Relaxed structures: Fm-3m Ar(111) on P63mc ZnO(0001)A

3 cells of Ar(111) on 4 of ZnO(0001)A, with [11-2] along [11-20]; the film is strained by +2.0% and +2.0% in the plane and −1.5% along its normal. The learned potential PET-MAD placed the film on the substrate, for up to three pairs of terminations. DFT then relaxed up to 6 Å on each side of the interface, with the rest of the substrate held and the rest of the film rigid, and the same atoms of each slab alone.

The interface (Ar21O36Zn36), relaxed in r2SCAN+rVV10:
93
Lattice="6.4641 0 0 -3.232 5.5981 0 0 0 57.6" pbc="T T F"
Zn -1.612 2.805 7.226
O 1.618 0.936 8.142
O 4.848 1.049 8.058
O -0.094 3.686 8.06
O 3.323 3.683 8.062
Zn 1.617 4.669 8.463
Zn 0.112 1.801 8.834
Zn 3.119 1.805 8.832
Zn -1.618 4.797 8.837
O 1.617 4.664 10.537
O -0.005 1.868 10.779
O 3.227 1.868 10.78
O -1.617 4.663 10.781
Zn 4.846 0.889 11.328
Zn 0.038 3.752 11.329
Zn 3.193 3.752 11.33
Zn 1.614 0.933 11.372
O 1.616 0.933 13.314
O 4.848 0.933 13.314
O 0 3.732 13.314
O 3.232 3.732 13.314
Zn 0 1.866 13.94
Zn 3.232 1.866 13.94
Zn -1.616 4.665 13.94
Zn 1.616 4.665 13.94
O 0 1.866 15.915
O 3.232 1.866 15.915
O -1.616 4.665 15.915
O 1.616 4.665 15.915
Zn 1.616 0.933 16.54
Zn 4.848 0.933 16.54
Zn 0 3.732 16.54
Zn 3.232 3.732 16.54
O 1.616 0.933 18.516
O 4.848 0.933 18.516
O 0 3.732 18.516
O 3.232 3.732 18.516
Zn 0 1.866 19.141
Zn 3.232 1.866 19.141
Zn -1.616 4.665 19.141
Zn 1.616 4.665 19.141
O 0 1.866 21.117
O 3.232 1.866 21.117
O -1.616 4.665 21.117
O 1.616 4.665 21.117
Zn 1.616 0.933 21.742
Zn 4.848 0.933 21.742
Zn 0 3.732 21.742
Zn 3.232 3.732 21.742
O 1.616 0.933 23.718
O 4.848 0.933 23.718
O 0 3.732 23.718
O 3.232 3.732 23.718
Zn 0 1.866 24.343
Zn 3.232 1.866 24.343
Zn -1.616 4.665 24.343
Zn 1.616 4.665 24.343
O -0.008 1.869 26.321
O 3.241 1.869 26.322
O -1.62 4.658 26.321
O 1.615 4.664 26.279
Zn 1.617 0.934 26.861
Zn 4.849 0.881 26.994
Zn 0.038 3.757 26.986
Zn 3.187 3.755 26.995
O 1.618 0.937 28.935
O 4.853 0.936 28.938
O -0.011 3.733 28.929
O 3.232 3.729 28.94
Zn -0.031 1.889 29.194
Zn 3.269 1.883 29.198
Zn -1.622 4.629 29.199
Ar 1.195 3.887 31.988
Ar 1.114 0.112 32.195
Ar 4.38 2.006 32.246
Ar -0.504 0.953 35.323
Ar 2.689 2.825 35.294
Ar -0.497 4.671 35.252
Ar 1.692 0.957 38.288
Ar -1.54 2.823 38.288
Ar 1.692 4.689 38.288
Ar 3.846 0.957 41.232
Ar 0.614 2.823 41.232
Ar -2.618 4.689 41.232
Ar -0.463 0.957 44.177
Ar 2.769 2.823 44.177
Ar -0.463 4.689 44.177
Ar 1.674 0.921 47.273
Ar -1.558 2.787 47.273
Ar 1.674 4.653 47.273
Ar 3.833 0.928 50.319
Ar 0.6 2.794 50.319
Ar -2.632 4.66 50.319

The strained slab of Fm-3m Ar(111) alone (Ar21), relaxed in r2SCAN+rVV10:
21
Lattice="6.4641 0 0 -3.232 5.5981 0 0 0 32" pbc="T T F"
Ar 1.363 0.594 6.87
Ar 4.589 2.458 6.873
Ar 1.351 4.328 6.871
Ar 5.672 0.617 9.901
Ar 2.439 2.484 9.907
Ar -0.783 4.345 9.916
Ar 1.727 0.964 13.099
Ar -1.505 2.83 13.099
Ar 1.727 4.696 13.099
Ar 3.882 0.964 16.044
Ar 0.65 2.83 16.044
Ar -2.582 4.696 16.044
Ar -0.428 0.964 18.989
Ar 2.804 2.83 18.989
Ar -0.428 4.696 18.989
Ar 1.71 0.928 22.085
Ar -1.522 2.794 22.085
Ar 1.71 4.66 22.085
Ar 3.868 0.935 25.131
Ar 0.636 2.801 25.131
Ar -2.596 4.668 25.131

The interface (Ar21O36Zn36), relaxed in r2SCAN+rVV10:
93
Lattice="6.4641 0 0 -3.232 5.5981 0 0 0 57.6" pbc="T T F"
O 1.612 0.902 7.189
O -0.032 3.749 7.194
O 3.259 3.75 7.192
Zn -1.618 4.667 7.698
Zn 0.236 2.005 7.77
Zn 2.99 2.005 7.767
Zn 1.613 4.393 7.761
O -0.012 1.861 9.71
O 3.242 1.861 9.706
O -1.617 4.666 9.747
O 1.615 4.678 9.703
Zn 1.615 0.912 10.346
Zn 4.846 0.931 10.349
Zn -0.019 3.743 10.345
Zn 3.249 3.742 10.344
O 1.616 0.933 12.316
O 4.848 0.933 12.316
O 0 3.732 12.316
O 3.232 3.732 12.316
Zn 0 1.866 12.941
Zn 3.232 1.866 12.941
Zn -1.616 4.665 12.941
Zn 1.616 4.665 12.941
O 0 1.866 14.916
O 3.232 1.866 14.916
O -1.616 4.665 14.916
O 1.616 4.665 14.916
Zn 1.616 0.933 15.542
Zn 4.848 0.933 15.542
Zn 0 3.732 15.542
Zn 3.232 3.732 15.542
O 1.616 0.933 17.517
O 4.848 0.933 17.517
O 0 3.732 17.517
O 3.232 3.732 17.517
Zn 0 1.866 18.143
Zn 3.232 1.866 18.143
Zn -1.616 4.665 18.143
Zn 1.616 4.665 18.143
O 0 1.866 20.118
O 3.232 1.866 20.118
O -1.616 4.665 20.118
O 1.616 4.665 20.118
Zn 1.616 0.933 20.744
Zn 4.848 0.933 20.744
Zn 0 3.732 20.744
Zn 3.232 3.732 20.744
O 1.616 0.933 22.719
O 4.848 0.933 22.719
O 0 3.732 22.719
O 3.232 3.732 22.719
Zn 0 1.866 23.345
Zn 3.232 1.866 23.345
Zn -1.616 4.665 23.345
Zn 1.616 4.665 23.345
O 0.053 1.835 25.323
O 3.175 1.836 25.324
O -1.619 4.728 25.324
O 1.614 4.666 25.291
Zn 4.846 0.966 25.857
Zn -0.03 3.716 25.857
Zn 3.257 3.717 25.861
Zn 1.614 0.934 26.204
O 4.844 0.913 27.806
O 0.015 3.744 27.806
O 3.206 3.746 27.81
Zn 1.609 4.668 28.067
O 1.612 0.934 28.286
Zn -0.159 1.957 28.706
Zn 3.385 1.957 28.709
Zn -1.62 4.485 28.708
O 4.846 2.799 29.75
Ar 0.392 5.34 31.307
Ar 0.409 1.543 32.101
Ar 3.366 3.569 32.456
Ar 4.391 1.558 35.217
Ar 1.083 3.49 35.261
Ar -2.071 5.401 35.333
Ar 2.216 1.689 38.268
Ar -1.016 3.555 38.268
Ar 2.216 5.421 38.268
Ar 4.371 1.689 41.213
Ar 1.139 3.555 41.213
Ar -2.093 5.421 41.213
Ar 0.062 1.689 44.157
Ar 3.294 3.555 44.157
Ar 0.062 5.421 44.157
Ar 2.199 1.652 47.254
Ar -1.033 3.518 47.254
Ar 2.199 5.384 47.254
Ar 4.357 1.66 50.299
Ar 1.125 3.526 50.299
Ar -2.107 5.392 50.299
